Relaxed structures from a DFT study of the gas-phase reaction HfCpCl3 + Si(NH2)(OSiH3)3 → Hf(NH2)CpCl2 + SiCl(OSiH3)3; second reactant: a molecular model of an amino group on oxide, surface modeled: silicon oxynitride

They can include metastable forms and fragments. Learned potentials proposed many of the starting structures.

A free molecule (5 C, 2 Cl, 7 H, 1 Hf and 1 N atoms, singlet), relaxed in ωB97X-D3(BJ):
16
pbc="F F F"
Hf -0.383 0.911 0.502
C 0 -1.483 -0.084
H -0.085 -2.231 0.705
C -1.057 -1.022 -0.907
H -2.096 -1.344 -0.858
C -0.532 -0.03 -1.777
H -1.099 0.541 -2.513
C 0.853 0.111 -1.5
H 1.535 0.809 -1.985
C 1.181 -0.783 -0.45
H 2.164 -0.898 0.006
Cl -2.686 1.257 0.949
Cl 0.427 3.084 0.004
N 0.448 0.417 2.275
H 1.001 -0.376 2.561
H 0.328 1.037 3.07

The reactants' complex (5 C, 3 Cl, 16 H, 1 Hf, 1 N, 3 O and 4 Si atoms, singlet), relaxed in ωB97X-D3(BJ):
33
pbc="F F F"
Hf -0.36 -0.047 -1.322
C -2.56 0.828 -2.09
H -3.055 1.569 -1.462
C -1.635 1.117 -3.126
H -1.289 2.108 -3.413
C -1.207 -0.111 -3.683
H -0.474 -0.23 -4.478
C -1.851 -1.16 -2.985
H -1.7 -2.226 -3.144
C -2.695 -0.578 -2.003
H -3.311 -1.13 -1.295
Cl -0.45 -2.367 -0.452
Cl 0.029 2.338 -0.769
Cl 1.704 -0.342 -2.53
N -1.347 0.199 0.838
H -1.985 -0.565 1.032
H -1.815 1.094 0.919
Si 0.17 0.103 1.716
O 1.208 -0.088 0.454
Si 2.876 -0.283 0.387
H 3.28 -0.235 1.82
H 3.21 -1.602 -0.177
H 3.489 0.844 -0.336
O 0.45 1.457 2.523
Si 1.29 2.878 2.399
H 0.376 3.966 1.991
H 1.832 3.164 3.75
H 2.407 2.72 1.439
O 0.182 -1.158 2.701
Si 0.693 -2.73 2.784
H 1.807 -2.949 1.833
H 1.174 -2.942 4.171
H -0.44 -3.639 2.508
